Relaxed surfaces of Sb2TeSe2 (R3m)

Miller indices refer to the conventional cell with roughly a = 4.1 Å, c = 30.3 Å. A slab's termination, or an adsorbate's site, needn't be the most stable one. Unless it was free, the lattice is the bulk crystal's, which may come from another functional.

A (11-20) slab (12 Sb, 12 Se and 6 Te atoms), relaxed in r2SCAN+rVV10 with the first 10 atoms held:
30
Lattice="7.0104 0 0 2.3368 9.7786 0 0 0 24.3986" pbc="T T F"
Sb 7.01 0.033 11.187
Te 4.674 1.786 11.187
Se 2.337 4.698 11.187
Sb 7.01 6.187 11.187
Se 4.674 7.977 11.187
Sb 3.505 0.033 13.211
Te 1.168 1.786 13.211
Se 5.842 4.698 13.211
Sb 3.505 6.187 13.211
Se 8.179 7.977 13.211
Te 4.506 1.54 6.778
Sb 9.183 9.762 6.927
Se 4.78 7.909 7.042
Se 2.568 4.646 7.056
Sb 7.38 5.982 7.055
Se 8.296 7.944 8.687
Sb 3.784 6.213 8.831
Sb 5.737 9.723 8.847
Te 1.055 1.659 8.905
Se 6.09 4.654 8.941
Te 4.56 1.659 15.494
Se 2.585 4.654 15.457
Sb 7.289 6.213 15.568
Sb 9.242 9.723 15.551
Se 4.791 7.944 15.711
Se 6.073 4.646 17.343
Sb 3.875 5.982 17.343
Se 8.285 7.909 17.357
Sb 5.678 9.762 17.472
Te 1 1.54 17.62

A (11-20) slab (18 Sb, 18 Se and 9 Te atoms), relaxed in r2SCAN+rVV10 with the first 15 atoms held:
45
Lattice="7.0104 0 0 2.3368 9.7786 0 0 0 30.4698" pbc="T T F"
Sb 3.505 0.033 13.211
Te 1.168 1.786 13.211
Se 5.842 4.698 13.211
Sb 3.505 6.187 13.211
Se 8.179 7.977 13.211
Sb 7.01 0.033 15.235
Te 4.674 1.786 15.235
Se 2.337 4.698 15.235
Sb 7.01 6.187 15.235
Se 4.674 7.977 15.235
Sb 3.505 0.033 17.259
Te 1.168 1.786 17.259
Se 5.842 4.698 17.259
Sb 3.505 6.187 17.259
Se 8.179 7.977 17.259
Te 4.474 1.449 6.723
Sb 9.141 9.716 6.957
Se 2.577 4.597 7.092
Sb 7.411 5.938 7.106
Se 4.754 7.829 7.071
Se 8.298 7.924 8.777
Te 1.07 1.65 8.9
Sb 3.815 6.173 8.875
Sb 5.724 9.656 8.863
Se 6.109 4.622 8.974
Te 4.607 1.797 11.121
Sb 6.982 0.1 11.15
Se 4.676 8 11.15
Se 2.297 4.619 11.333
Sb 7.122 6.119 11.283
Se 2.297 4.619 19.137
Sb 7.122 6.119 19.187
Sb 6.982 0.1 19.319
Te 4.607 1.797 19.348
Se 4.676 8 19.32
Se 6.109 4.622 21.496
Te 1.07 1.65 21.57
Sb 3.815 6.173 21.595
Sb 5.724 9.656 21.607
Se 8.298 7.924 21.693
Se 2.577 4.597 23.377
Sb 7.411 5.938 23.364
Se 4.754 7.829 23.399
Sb 9.141 9.716 23.513
Te 4.474 1.449 23.746
